Relaxed structures: Sr3Hf on amorphous HfO2

The learned potential PET-MAD made the oxide and the electrode by melting and quenching. DFT then relaxed the atoms toward forces of 0.1 eV/Å.

A periodic stack of oxide and electrode (Hf48O84Sr19), relaxed in r2SCAN:
151
Lattice="10.5 0 0 0 10.5 0 0 0 25.6104" pbc="T T T"
O 10.296 9.94 0.139
O 8.573 2.699 0.225
Hf 5.087 0.275 0.262
Hf 4.054 5.786 0.281
Hf 7.112 6.961 0.663
O 7.031 9.846 0.652
O 0.951 2.213 1.001
O 0.118 7.665 1.184
O 3.394 4.316 1.621
O 0.443 4.726 1.59
O 5.665 5.811 1.555
O 3.178 6.948 1.728
O 4.635 9.505 1.712
O 1.848 10.09 1.731
O 8.821 0.419 2.093
O 8.625 6.366 2.058
O 5.751 1.286 2.237
Hf 0.05 9.457 2.242
Hf 1.85 3.399 2.454
O 6.803 8.001 2.529
Hf 6.782 9.985 2.709
Hf 0.127 6.345 2.752
Hf 3.159 8.701 2.832
Hf 4.234 5.547 3.239
O 1.256 8.008 3.345
O 2.74 1.838 3.417
Hf 9.064 1.59 3.808
O 9.258 8.403 3.833
Hf 4.67 1.538 3.898
O 0.328 2.861 3.882
O 2.192 4.962 3.896
Hf 7.821 6.892 3.89
O 0.099 0.111 4.03
O 8.001 3.216 4.098
O 4.736 3.578 4.06
O 4.155 7.481 4.121
O 5.376 10.115 4.223
O 6.245 5.632 4.37
O 9.53 5.716 4.395
O 7.83 0.155 4.495
O 2.764 10.072 4.626
Hf 1.531 1.26 5.074
Hf 6.427 3.782 5.364
Hf 9.757 4.001 5.473
O 6.919 7.865 5.504
Hf 9.824 9.393 5.615
O 5.849 1.821 5.683
Hf 2.964 4.611 5.849
O 9.831 1.879 5.853
Hf 5.051 6.725 5.883
Hf 6.401 9.792 5.983
Hf 2.524 8.692 6.14
O 2.697 2.499 6.157
O 0.478 7.96 6.254
O 2.986 6.579 6.498
O 4.613 8.712 6.491
O 8.074 3.996 6.586
O 0.813 4.523 6.557
O 1.03 10.385 6.577
O 5.009 4.691 6.695
O 8.343 9.804 6.907
Sr 8.266 1.752 7.798
Sr 4.494 1.949 7.847
Sr 0.936 6.497 8.12
Sr 1.187 2.947 8.544
Hf 4.348 9.121 8.649
Hf 1.577 10.033 8.7
Sr 8.04 8.898 9.205
Sr 4.79 5.485 9.473
Hf 3.402 0.353 10.881
Hf 2.528 8.162 10.938
Sr 8.686 5.458 11.271
Hf 5.325 8.702 11.471
Sr 6.375 1.775 11.787
Sr 0.018 0.267 11.893
Sr 2.154 3.638 12.401
Hf 3.629 9.451 13.583
Sr 4.995 6.028 13.873
Sr 0.716 7.329 14.031
Sr 7.371 9.199 14.455
Sr 8.855 3.526 14.805
Sr 4.944 1.902 15.765
Sr 1.163 0.763 16.084
Sr 1.886 4.924 17.01
Sr 4.133 8.305 17.444
Sr 6.472 5.129 18.161
O 5.275 1.561 18.319
O 8.153 10.439 18.898
Hf 3.833 2.769 19.026
O 10.436 5.102 19.144
O 7.54 6.999 19.227
O 5.452 9.08 19.244
O 4.838 6.533 19.442
Hf 6.318 0.33 19.513
O 2.62 4.496 19.485
Hf 0.791 3.373 19.715
Hf 9.853 10.491 19.851
O 2.439 1.919 20.138
Hf 9.101 6.21 20.19
O 9.93 1.982 20.287
O 5.099 3.924 20.252
O 7.951 4.538 20.337
O 1.379 9.883 20.308
Hf 6.169 7.722 20.533
O 9.744 8.357 20.512
Hf 3.775 5.546 20.839
O 6.989 1.619 20.896
O 4.761 0.438 21.178
Hf 2.839 0.398 21.45
Hf 6.693 3.501 21.434
O 2.046 6.44 21.408
Hf 1.088 8.184 21.431
O 6.931 9.495 21.511
O 0.807 3.485 21.764
O 9.618 0.12 21.889
O 7.813 7.055 21.884
O 10.128 6.066 21.987
O 4.798 7.119 22.035
O 2.803 8.982 22.204
Hf 9.823 2.144 22.468
O 3.274 4.433 22.524
Hf 8.622 8.88 22.621
Hf 6.333 0.683 22.761
O 5.31 2.514 22.894
O 7.863 2.345 23.008
O 6.969 4.739 23.008
Hf 1.252 5.079 22.953
O 2.429 1.288 23.183
O 0.158 8.474 23.184
Hf 8.623 5.892 23.502
O 9.691 4 23.579
Hf 4.035 8.164 23.658
O 7.937 10.308 23.806
Hf 3.562 2.94 23.89
O 5.044 9.947 23.95
O 10.439 1.557 24.316
O 2.67 6.708 24.399
O 8.3 7.661 24.437
Hf 6.877 3.496 24.648
O 1.79 3.815 24.553
O 0.14 5.98 24.566
O 2.417 9.253 24.847
O 6.465 1.502 25.011
O 4.917 4.084 24.992
O 5.308 7.239 25.038
Hf 0.887 7.853 24.981
Hf 1.59 0.613 25.335
O 7.765 5.234 25.348
O 3.495 1.484 25.533
Hf 10.404 3.642 25.496
Hf 8.516 0.651 25.568

A periodic stack of oxide and electrode (Hf48O84Sr19), relaxed in r2SCAN:
151
Lattice="10.5 0 0 0 10.5 0 0 0 24.6361" pbc="T T T"
Hf 5.397 3.301 0.042
Hf 7.471 0.215 0.066
O 9.417 7.841 0.16
O 4.634 1.328 0.317
O 7.229 2.19 0.502
Hf 2.752 7.393 0.622
O 1.137 5.808 0.684
O 9.292 10.192 1.013
O 3.839 9.235 1.066
O 9.865 3.061 1.395
O 3.907 3.448 1.518
O 2.252 1.012 1.64
Hf 0.209 1.239 1.628
Hf 5.539 8.348 1.594
O 6.994 6.839 1.691
O 6.608 10.103 1.838
O 6.139 4.18 1.861
O 1.528 8.35 2.017
O 4.061 6.617 2.061
Hf 0.18 4.772 2.165
Hf 9.967 8.441 2.179
Hf 4.101 1.543 2.334
Hf 7.606 2.891 2.389
O 9.597 6.438 2.395
Hf 4.32 4.867 2.999
O 1.924 4.758 3.084
O 0.204 10.325 3.092
O 6.08 1.695 3.194
O 8.634 1.322 3.309
O 8.608 4.4 3.329
Hf 7.805 6.26 3.538
O 8.402 8.482 3.561
O 0.725 2.407 3.702
O 5.74 8.614 3.693
Hf 1.931 9.405 3.815
Hf 7.165 10.313 3.805
O 3.596 0.166 3.921
O 3.74 2.807 3.955
O 0.415 7.98 4.148
O 6.009 5.427 4.207
Hf 10.065 1.137 4.831
Hf 1.991 3.567 4.798
O 3.005 8.078 4.97
O 3.52 5.137 5.088
O 6.024 0.141 5.432
O 8.757 6.514 5.381
O 8.658 10.244 5.441
Hf 4.834 8.798 5.516
O 0.913 10.252 5.49
Hf 4.239 1.429 5.576
Hf 9.662 8.367 5.568
O 0.897 4.878 5.95
O 9.453 2.627 6.064
Hf 2.119 6.558 6.051
Hf 5.48 4.993 6.241
O 2.501 2.259 6.311
O 5.34 2.927 6.286
Hf 9.313 4.667 6.35
O 5.392 7.184 6.469
O 3.903 10.213 6.67
O 0.558 7.652 6.829
O 7.378 4.577 6.892
Sr 7.383 1.623 7.099
Sr 1.838 10.456 7.788
Sr 2.58 3.797 8.588
Sr 4.505 7.416 8.852
Sr 0.229 7.334 9.298
Sr 7.55 4.769 9.474
Sr 5.317 1.176 10.877
Sr 9.51 0.85 11.133
Hf 2.363 9.765 11.5
Hf 4.481 4.762 11.587
Hf 2.898 7.067 11.842
Sr 0.862 4.399 12.28
Sr 6.18 7.881 12.555
Sr 7.49 4.208 13.437
Sr 10.342 8.066 13.528
Sr 3.128 2.019 13.876
Hf 3.164 8.79 14.143
Hf 3.774 5.92 14.232
Sr 6.24 0.274 15.371
Sr 10.07 1.501 15.672
Hf 5.026 7.671 16.221
Sr 5.71 4.3 16.543
Sr 1.655 4.83 16.915
O 5.481 1.831 17.155
Sr 8.427 8.113 17.159
Sr 2.311 8.999 17.837
O 7.361 10.354 17.775
O 1.881 2.512 17.997
O 9.246 2.575 18.096
Hf 7.196 1.9 18.367
Hf 3.896 2.082 18.425
O 4.632 7.91 18.416
O 4.305 4.213 18.522
O 10.352 5.179 18.548
O 0.462 10.485 18.642
O 3.921 0.095 18.791
O 2.214 6.309 18.822
O 7.477 6.406 18.781
Hf 5.66 9.663 18.809
Hf 8.462 4.635 18.873
Hf 0.333 1.904 19.105
Hf 4.094 6.119 19.202
O 9.541 7.862 19.465
O 6.517 0.913 20.046
Hf 0.546 6.367 20.035
O 7.739 3.213 20.214
O 1.551 8.316 20.232
Hf 5.548 3.471 20.386
Hf 10.308 9.536 20.355
O 3.835 2.391 20.49
O 6.357 8.731 20.532
O 9.495 0.95 20.609
Hf 7.816 7.291 20.63
O 1.09 2.507 20.842
O 9.034 5.569 20.872
O 3.944 4.922 20.982
O 6.368 5.38 21.06
O 1.381 5.185 21.374
O 4.233 7.488 21.457
Hf 7.682 1.35 21.652
Hf 2.667 3.467 21.842
O 8.901 8.862 21.763
O 0.885 10.116 21.992
Hf 2.395 8.261 22.118
O 6.394 2.885 22.34
Hf 7.892 4.423 22.274
O 0.406 7.427 22.362
O 9.046 2.839 22.46
Hf 0.27 1.764 22.588
O 6.937 7.162 22.559
Hf 5.643 8.861 22.568
Hf 4.857 5.86 22.655
O 3.797 9.664 22.786
O 6.474 0.188 22.851
O 2.558 1.694 22.91
O 8.964 0.479 23.227
O 0.981 3.601 23.289
Hf 0.65 5.581 23.333
O 2.634 6.522 23.334
O 4.048 4.113 23.39
Hf 10.159 9.24 23.477
O 9.087 5.451 23.651
O 6.522 5.004 23.864
O 1.732 8.874 24.083
O 4.836 7.303 24.22
Hf 2.847 0.308 24.269
O 0.708 0.708 24.356
Hf 7.685 6.782 24.43
O 6.788 8.764 24.449

A periodic stack of oxide and electrode (Hf48O84Sr19), relaxed in r2SCAN:
151
Lattice="10.5 0 0 0 10.5 0 0 0 25.6378" pbc="T T T"
Hf 2.832 9.648 0.013
O 1.265 0.448 0.116
Hf 0.826 3.794 0.051
O 6.496 0.505 0.227
O 9.576 5.732 0.847
Hf 6.025 9.117 0.89
O 7.05 5.011 0.958
O 1.794 5.607 1.07
O 2.438 3.062 1.156
O 7.258 7.499 1.27
O 7.752 2.374 1.441
O 4.322 5.779 1.389
Hf 0.474 7.368 1.356
O 4.234 10.154 1.381
O 10.232 2.894 1.501
Hf 10.262 0.632 1.581
O 4.754 2.357 1.617
O 2.326 8.45 1.671
O 9.889 9.038 1.863
Hf 8.657 4.201 2.01
Hf 6.26 1.343 2.419
Hf 6.075 6.22 2.393
O 5.165 8.06 2.487
O 7.028 9.991 2.499
O 1.537 0.507 2.685
Hf 2.998 1.935 2.93
Hf 2.872 5.456 3.091
O 0.718 6.854 3.177
Hf 3.623 9.091 3.185
O 9.454 0.704 3.389
O 7.12 4.769 3.488
O 9.619 4.774 3.631
O 4.357 0.543 3.721
Hf 8.599 9.247 3.671
O 3.807 3.56 3.905
O 7.814 7.405 3.88
O 4.831 5.768 4.003
O 3.001 7.248 4.054
O 6.611 2.251 4.165
O 1.22 2.603 4.156
Hf 0.764 0.519 4.714
O 1.788 5.012 4.717
O 2.221 9.488 4.777
O 10.262 9.044 4.862
Hf 5.766 4.05 5.029
Hf 8.332 5.851 5.011
Hf 1.119 7.501 5.054
Hf 10.472 3.772 5.223
O 4.758 8.819 5.242
O 7.692 10.184 5.256
O 8.493 3.84 5.722
Hf 3.616 0.286 5.768
Hf 7.815 1.725 5.795
Hf 2.75 3.243 5.775
Hf 4.248 6.772 5.824
O 9.899 1.672 5.904
O 6.539 5.747 5.947
O 10.139 6.214 5.909
O 4.193 4.725 6.337
Hf 6.256 9.452 6.508
O 6.355 2.966 6.736
O 2.428 7.172 6.677
O 3.942 2.006 6.826
O 1.1 3.699 6.957
Hf 5.574 1.401 7.887
Sr 0.432 1.594 8.16
Sr 0.683 5.78 8.211
Sr 6.224 5.104 8.31
Sr 3.383 8.619 8.738
Sr 7.051 8.986 10.119
Sr 3.624 1.618 11.001
Sr 7.687 2.563 11.41
Sr 0.375 9.585 11.482
Sr 3.534 5.394 11.805
Hf 6.937 6.09 12.558
Sr 10.342 6.184 13.213
Sr 3.983 8.824 13.356
Sr 0.422 2.466 14.05
Sr 7.884 9.441 14.293
Hf 7.572 4.234 14.826
Hf 5.437 5.984 14.838
Sr 4.684 2.229 14.863
Sr 2.318 5.824 16.501
Sr 1.197 9.83 16.515
Hf 5.704 4.679 17.33
Sr 5.333 8.338 17.326
Sr 9.007 6.21 17.396
Sr 8.374 2.113 17.631
O 0.93 6.165 18.782
O 4.55 3.904 18.934
O 0.892 9.73 18.975
O 6.538 6.094 19.236
O 3.642 7.595 19.193
O 1.264 2.509 19.329
O 9.335 4.312 19.385
O 9.115 7.851 19.6
O 6.074 9.088 19.625
O 6.752 2.351 19.688
Hf 0.812 4.371 19.806
Hf 0.627 7.87 19.804
Hf 4.39 5.823 19.902
Hf 7.463 4.378 20.037
Hf 0.848 0.827 20.223
O 3.546 0.625 20.38
O 9.381 0.969 20.435
Hf 4.691 2.491 20.382
Hf 7.307 7.652 20.438
Hf 4.176 9.084 20.42
O 2.648 5.079 20.745
O 2.109 8.716 21.132
O 5.575 4.379 21.256
O 5.211 7.233 21.335
Hf 7.606 1.406 21.35
O 7.986 5.873 21.534
O 0.24 7.029 21.718
O 0.44 4.225 21.782
O 5.61 1.394 21.86
O 7.916 3.255 21.906
O 1.429 1.155 22.108
O 3.503 2.872 22.082
O 7.339 8.637 22.237
O 4.545 9.52 22.4
Hf 3.53 0.824 22.634
Hf 2.358 4.494 22.756
Hf 9.685 5.563 22.772
Hf 1.47 8.126 22.979
Hf 6.54 4.351 23.095
O 10.407 9.621 23.082
O 7.952 0.714 23.236
O 2.936 6.615 23.204
Hf 5.531 7.979 23.229
O 2.358 9.871 23.641
Hf 8.582 9.304 23.772
Hf 0.51 0.999 23.957
O 6.104 6.128 23.972
O 9.248 7.282 24.045
O 8.305 4.756 24.061
O 0.809 5.175 24.101
O 1.9 2.722 24.255
O 6.083 2.974 24.468
O 3.661 4.581 24.505
O 3.948 0.985 24.63
O 9.825 2.51 24.601
O 6.932 8.507 24.724
Hf 7.758 1.774 25.055
O 1.585 7.846 25.101
O 4.383 8.171 25.111
Hf 7.814 6.409 25.298
O 9.191 0.136 25.371
Hf 4.016 2.773 25.426
Hf 3.206 6.381 25.368

A periodic stack of oxide and electrode (Hf48O84Sr19), relaxed in r2SCAN:
151
Lattice="10.5 0 0 0 10.5 0 0 0 24.6492" pbc="T T T"
O 4.824 0.443 0.129
Hf 5.365 4.457 0.14
O 8.883 8.256 0.216
Hf 3.292 7.089 0.31
Hf 3.185 1.923 0.451
Hf 7.197 7.033 0.628
O 1.187 1.254 0.799
O 2.803 9.036 0.93
O 9.049 2.588 0.967
O 8.997 5.922 0.998
O 7.728 10.476 1.024
O 1.503 6.466 1.136
O 5.094 7.775 1.15
Hf 6.893 1.808 1.363
O 4.925 2.781 1.415
O 6.562 5.28 1.607
O 3.975 5.482 1.581
O 0.335 9.392 1.603
Hf 4.593 9.688 1.803
O 2.581 3.279 1.942
Hf 8.827 4.252 2.199
Hf 8.939 9.204 2.205
O 3.2 0.778 2.336
O 7.358 7.903 2.499
O 0.262 4.171 2.613
Hf 2.075 5.17 2.634
O 5.82 0.661 2.809
Hf 1.263 0.246 2.92
O 7.446 2.857 2.921
Hf 5.434 5.711 3.314
O 9.575 0.263 3.392
Hf 3.854 2.626 3.462
O 4.638 9.109 3.714
O 9.618 7.988 3.756
O 7.595 5.416 3.875
O 3.506 6.308 3.97
O 5.272 3.95 4.091
O 1.901 9.346 4.22
O 1.219 1.655 4.288
O 0.925 5.976 4.307
O 2.526 3.948 4.41
Hf 0.318 3.489 4.632
Hf 7.827 7.367 4.564
Hf 5.653 0.126 4.825
Hf 7.75 3.483 4.901
O 7.449 9.437 4.887
O 4.091 1.396 4.998
O 5.816 6.959 4.98
Hf 0.673 7.941 5.145
Hf 8.9 0.353 5.293
Hf 3.93 7.983 5.259
O 7.045 1.485 5.5
O 9.412 2.294 5.596
Hf 2.324 5.612 5.806
O 10.335 9.664 6.06
Sr 2.236 0.452 6.248
O 8.562 6.971 6.366
O 4.661 9.556 6.359
O 0.874 4.168 6.571
O 7.74 4.341 6.755
O 3.812 6.481 6.839
O 0.726 6.782 6.866
Hf 9.657 5.296 7.053
Sr 6.169 6.067 7.474
Sr 9.398 8.607 8.121
Sr 7.709 2.396 8.21
Sr 5.217 9.861 8.836
Sr 2.281 7.127 9.001
Sr 1.311 3.136 9.075
Hf 9.612 5.58 10.217
Hf 8.414 10.213 10.811
Hf 7.453 7.443 10.968
Sr 4.925 4.291 11.313
Hf 10.235 7.964 11.655
Sr 8.788 2.847 11.861
Hf 1.295 5.296 12.063
Sr 1.533 0.559 12.228
Sr 5.68 0.755 12.668
Sr 4.465 7.57 13.29
Hf 8.179 9.11 13.326
Sr 8.735 5.753 13.895
Sr 9.227 1.484 15.322
Sr 0.92 8.314 15.33
Sr 1.965 4.24 16.073
Sr 4.319 0.507 16.335
Sr 5.872 4.112 16.622
Sr 7.559 8.418 16.792
O 8.531 0.629 17.408
O 0.001 8.484 17.675
O 5.738 1.886 17.806
O 3.744 3.75 17.939
O 7.71 3.805 18.252
O 1.479 5.17 18.511
O 3.531 7.484 18.625
Hf 9.884 10.152 18.572
O 3.804 0.278 18.718
O 5.621 5.534 18.704
O 6.204 9.01 18.715
Hf 7.526 1.896 18.764
Hf 10.42 6.707 18.752
O 8.346 7.05 18.876
Hf 3.676 5.514 19.149
Hf 4.306 2.251 19.373
Hf 0.687 3.512 19.532
Hf 4.334 9.04 19.486
Hf 7.415 5.335 19.587
O 2.132 2.116 19.718
O 9.603 2.274 19.811
O 9.598 5.046 19.857
O 8.121 0.279 19.963
Hf 7.565 8.671 20.169
O 6.179 2.319 20.321
O 0.896 7.279 20.31
O 0.396 10.359 20.341
O 3.77 3.975 20.572
O 6.779 6.859 20.926
O 2.873 9.31 21.036
Hf 2.102 0.725 21.186
O 3.708 6.435 21.161
O 5.51 9.008 21.266
O 4.124 1.109 21.368
O 1.04 4.214 21.354
O 7.479 4.341 21.403
Hf 9.461 0.806 21.47
Hf 2.079 7.59 21.803
Hf 9.476 4.562 21.944
O 8.62 9.355 21.868
O 0.705 1.683 22.204
Hf 6.591 2.682 22.352
Hf 2.934 4.402 22.426
Hf 5.469 7.033 22.428
O 8.81 2.512 22.572
O 9.39 6.383 22.563
O 6.636 0.665 22.837
Hf 4.651 10.206 22.772
O 4.741 3.316 23.072
O 1.83 6.05 23.18
O 3.841 8.215 23.212
O 2.656 0.295 23.368
O 0.85 8.276 23.358
O 4.172 5.686 23.627
O 9.829 0.283 23.722
O 6.579 5.848 23.729
O 6.475 8.416 23.677
Hf 7.971 9.749 23.709
O 2.195 3.142 23.837
O 10.292 4.382 23.859
Hf 10.438 2.4 24.157
Hf 10.425 6.445 24.25
O 6.845 3.086 24.394
Hf 1.153 9.86 24.46

A periodic stack of oxide and electrode (Hf48O84Sr19), relaxed in r2SCAN:
151
Lattice="10.5 0 0 0 10.5 0 0 0 24.8945" pbc="T T T"
Hf 6.244 4.545 0.019
Hf 2.407 5.324 0.057
Hf 4.808 0.206 0.231
Hf 1.522 1.769 0.366
Hf 8.039 1.689 0.616
Hf 0.038 9.047 0.614
O 10.011 2.549 0.67
O 6.046 2.577 0.713
O 8.128 5.63 0.792
O 1.418 10.422 0.966
O 9.117 0.029 1.264
O 0.362 4.896 1.477
O 9.061 7.934 1.524
O 6.554 0.246 1.585
O 6.74 7.696 1.898
O 1.157 7.898 1.935
O 5.985 4.967 2.03
O 2.769 5.76 1.95
O 4.062 9.707 1.996
O 8.08 3.057 2.224
O 1.546 2.414 2.273
Hf 7.88 9.369 2.462
O 4.323 1.796 2.572
Hf 10.123 3.319 2.701
Hf 5.976 3.055 2.795
Hf 7.564 6 2.779
Hf 1.154 6.019 3.053
Hf 2.488 8.925 3.069
O 9.43 5.249 3.531
Hf 5.091 0.122 3.622
Hf 2.888 2.598 3.83
O 1.558 10.411 3.793
O 1.322 4.197 4.044
O 9.3 9.494 3.965
O 6.545 1.623 4.126
O 9.5 2.007 4.125
O 4.477 3.854 4.061
O 6.688 9.455 4.162
O 1.742 7.443 4.442
O 7.76 7.04 4.546
O 7.046 4.311 4.608
O 4.015 9.13 4.641
Hf 10.474 0.4 4.864
O 1.429 1.959 5.355
Hf 7.883 2.33 5.512
Hf 8.058 8.894 5.585
Hf 8.867 5.639 5.693
Hf 5.275 4.219 5.883
O 0.42 5.67 6.074
O 8.497 0.454 6.158
O 9.348 3.644 6.258
Hf 1.198 3.763 6.257
Hf 4.73 8.073 6.329
O 3.2 3.881 6.397
O 0.487 9.621 6.356
Sr 2.781 0.298 6.464
Hf 0.927 7.588 6.471
O 5.01 6.089 6.595
O 9.274 7.535 6.579
O 6.308 2.687 6.746
O 2.813 8.175 6.947
O 6.58 8.71 6.909
Sr 6.139 0.514 8.339
Sr 3.549 5.127 8.65
Sr 10.059 9.979 8.684
Sr 6.959 7.101 8.794
Sr 9.407 3.795 8.937
Hf 2.95 8.542 9.036
Sr 2.22 1.849 10.35
Hf 1.292 6.447 10.64
Hf 3.935 7.294 11.512
Sr 6.361 3.8 11.587
Hf 1.563 9.057 11.674
Sr 8.661 0.508 12.242
Hf 3.13 4.736 12.351
Sr 8.761 7.259 12.495
Sr 4.638 0.018 12.854
Sr 10.454 3.828 13.09
Hf 1.869 6.854 13.598
Sr 5.505 5.986 14.912
Sr 0.887 9.949 15.051
Sr 2.833 2.87 15.81
Sr 7.712 2.738 15.992
Sr 9.092 6.497 16.802
Sr 5.439 9.807 16.803
O 6.847 4.942 16.855
Sr 2.544 6.862 17.686
O 2.385 2.527 18.287
O 9.029 4.756 18.45
O 8.603 8.267 18.541
Hf 1.85 0.635 18.618
O 4.132 0.468 18.661
O 7.54 2.438 18.704
Hf 7.02 4.524 18.754
O 5.128 8.32 18.765
O 6.954 10.474 18.756
O 10.383 0.155 18.914
O 0.36 6.653 18.867
O 2.031 8.928 18.858
O 5.158 3.46 19.007
Hf 10.377 8.499 19.522
Hf 5.699 1.489 19.594
Hf 8.687 0.961 19.711
O 3.155 5.498 19.667
O 6.761 6.339 19.74
Hf 6.998 8.499 19.733
Hf 3.233 3.516 19.81
Hf 3.847 9.329 19.914
Hf 10.063 5.207 20.086
O 0.999 3.726 20.263
O 2.414 0.266 20.681
O 8.073 4.439 20.889
O 8.351 9.783 20.854
O 5.498 10.053 20.914
O 4.337 2.212 21.047
O 7.099 1.538 21.135
O 9.677 1.971 21.179
O 0.492 8.892 21.395
O 0.899 6.12 21.578
Hf 2.903 6.063 21.578
O 3.274 8.209 21.562
Hf 6.945 5.975 21.769
O 4.917 6.185 21.807
O 6.653 8.071 21.906
O 2.879 3.949 21.989
Hf 0.916 2.913 22.134
Hf 8.116 2.867 22.341
Hf 1.982 9.84 22.499
Hf 6.993 10.233 22.459
O 6.18 3.893 22.727
O 9.876 3.963 22.698
Hf 10.198 7.42 22.683
Hf 4.467 2.767 23.034
O 1.243 1.152 23.134
O 8.483 6.237 23.235
Hf 4.764 7.849 23.173
O 5.562 1.053 23.341
O 8.179 1.076 23.522
O 3.156 6.655 23.677
O 1.011 8.671 23.793
O 3.682 9.546 23.773
O 8.98 8.72 23.885
O 6.004 6.472 24.146
O 1.428 3.659 24.185
O 0.484 6.206 24.211
O 6.2 9.137 24.212
O 8.006 3.529 24.32
O 4.203 4.305 24.515
O 3.476 1.696 24.647
Hf 9.759 4.676 24.65
Hf 7.652 7.541 24.824

A periodic stack of oxide and electrode (Hf48O84Sr19), relaxed in r2SCAN:
151
Lattice="10.5 0 0 0 10.5 0 0 0 24.8705" pbc="T T T"
O 4.223 3.484 0.043
O 9.906 0.072 0.097
Hf 3.144 1.671 0.398
O 8.244 3.756 0.365
O 4.115 6.261 0.441
Hf 6.373 2.957 0.466
Hf 6.045 6.96 0.808
O 1.885 5.175 1.046
O 1.623 8.305 0.985
O 4.58 8.631 1.01
Hf 5.693 10.371 1.047
O 7.215 8.931 1.074
O 7.888 6.344 1.4
O 9.995 5.186 1.592
O 9.835 8.076 1.624
O 2.547 0.229 1.691
O 5.054 1.756 1.727
Hf 3.837 4.66 1.751
Hf 0.347 9.901 1.773
O 5.934 4.619 1.905
Hf 0.687 3.507 1.99
O 2.664 2.892 2.193
O 0.35 1.471 2.327
Hf 0.741 6.737 2.344
Hf 8.147 4.466 2.429
O 7.317 2.567 2.469
O 5.969 7.3 2.876
Hf 8.184 8.214 2.856
O 8.952 10.085 2.902
O 5.615 10.203 3.11
O 2.54 7.328 3.233
Hf 4.272 8.529 3.382
O 9.643 3.394 3.468
Hf 2.416 1.001 3.625
O 1.213 5.036 3.639
O 4.071 5.049 3.653
Hf 5.97 1.789 3.757
O 0.918 9.942 3.803
O 7.83 5.672 3.994
O 9.985 7.371 4.044
Hf 9.65 1.23 4.15
O 4.031 1.896 4.546
Hf 5.824 5.752 4.631
O 3.352 9.868 4.593
O 1.099 1.965 4.773
O 7.576 1.206 4.853
O 7.616 8.366 4.868
O 5.944 3.57 4.974
Hf 2.768 6.046 4.973
O 4.525 7.403 4.966
Hf 0.326 3.861 5.228
Hf 0.591 8.852 5.627
Hf 8.719 6.682 5.693
O 9.654 10.433 5.749
O 2.148 4.261 6.032
Hf 7.585 10.016 6.028
Hf 4.078 3.355 6.134
O 1.61 7.161 6.069
O 4.378 5.357 6.178
O 9.701 5.054 6.314
O 6.951 5.997 6.373
O 5.684 10.443 6.491
Hf 3.638 10.478 6.623
Sr 7.689 3.462 6.809
O 9.617 8.018 6.863
O 1.716 9.845 6.904
O 3.189 1.796 7.247
Sr 0.324 1.23 7.709
Sr 1.202 5.428 8.241
Sr 5.249 6.439 8.18
Sr 6.152 0.332 9.109
Hf 3.537 2.687 9.198
Sr 9.061 8.11 9.344
Sr 2.437 9.362 10.175
Hf 1.278 3.103 10.863
Sr 8.022 4.35 11.114
Hf 3.319 5.039 11.129
Sr 9.087 0.457 12.154
Hf 0.756 5.748 12.185
Sr 5.678 7.921 12.475
Sr 4.409 1.994 12.588
Hf 9.232 7.193 13.222
Sr 1.759 8.759 14.016
Sr 0.711 3.011 14.449
Sr 7.159 4.969 15.102
Sr 8.229 9.24 15.822
Hf 10.45 6.347 15.981
Sr 4.545 0.522 16.258
Sr 3.262 5.362 16.405
Sr 8.73 2.862 17.43
O 7.076 4.704 17.819
O 10.13 7.237 17.801
O 7.508 8.349 18.021
O 2.861 1.037 18.052
Hf 1.506 2.511 18.114
Sr 1.164 9.435 18.163
Hf 8.203 6.471 18.255
O 5.536 10.45 18.486
O 2.241 4.299 18.667
O 4.993 2.881 18.993
O 10.363 2.137 19.172
Hf 0.973 6.123 19.157
Hf 4.315 1.122 19.511
Hf 7.042 9.535 19.528
O 9.489 5.627 19.638
Hf 6.395 4.204 19.655
O 9.211 10.158 19.725
O 6.743 6.138 19.994
O 3.005 6.291 20.166
O 2.975 9.725 20.212
O 8.104 3.313 20.285
O 0.815 7.906 20.252
O 2.587 2.119 20.576
Hf 2.889 4.169 20.634
O 5.527 8.471 20.568
O 7.057 0.842 20.711
Hf 9.084 1.457 20.678
O 8.145 8.241 20.87
O 0.982 4.833 20.985
Hf 3.654 7.935 21.049
O 4.909 4.33 21.141
Hf 10 8.939 21.258
Hf 9.476 4.595 21.364
O 4.576 0.885 21.592
O 0.484 0.275 21.729
Hf 2.609 0.373 21.872
Hf 6.731 7.226 21.86
O 9.933 2.754 22.133
O 7.853 5.471 22.278
O 4.811 6.714 22.497
O 8.627 0.587 22.718
Hf 6.29 0.892 22.665
O 2.899 4.11 22.764
O 3.054 9.019 22.766
O 6.56 9.429 23.009
Hf 4.881 4.602 23.115
O 9.708 8.45 23.14
O 6.106 2.882 23.229
O 10.103 5.218 23.324
O 2.028 6.655 23.505
Hf 10.455 1.408 23.56
O 1.972 1.06 23.698
Hf 1.443 4.867 23.898
O 7.395 7.375 23.961
Hf 8.281 9.396 24.118
Hf 8.396 5.584 24.334
O 4.513 0.566 24.352
O 6.32 5.188 24.41
Hf 3.02 7.952 24.541
O 7.045 0.946 24.817
O 0.783 2.966 24.835
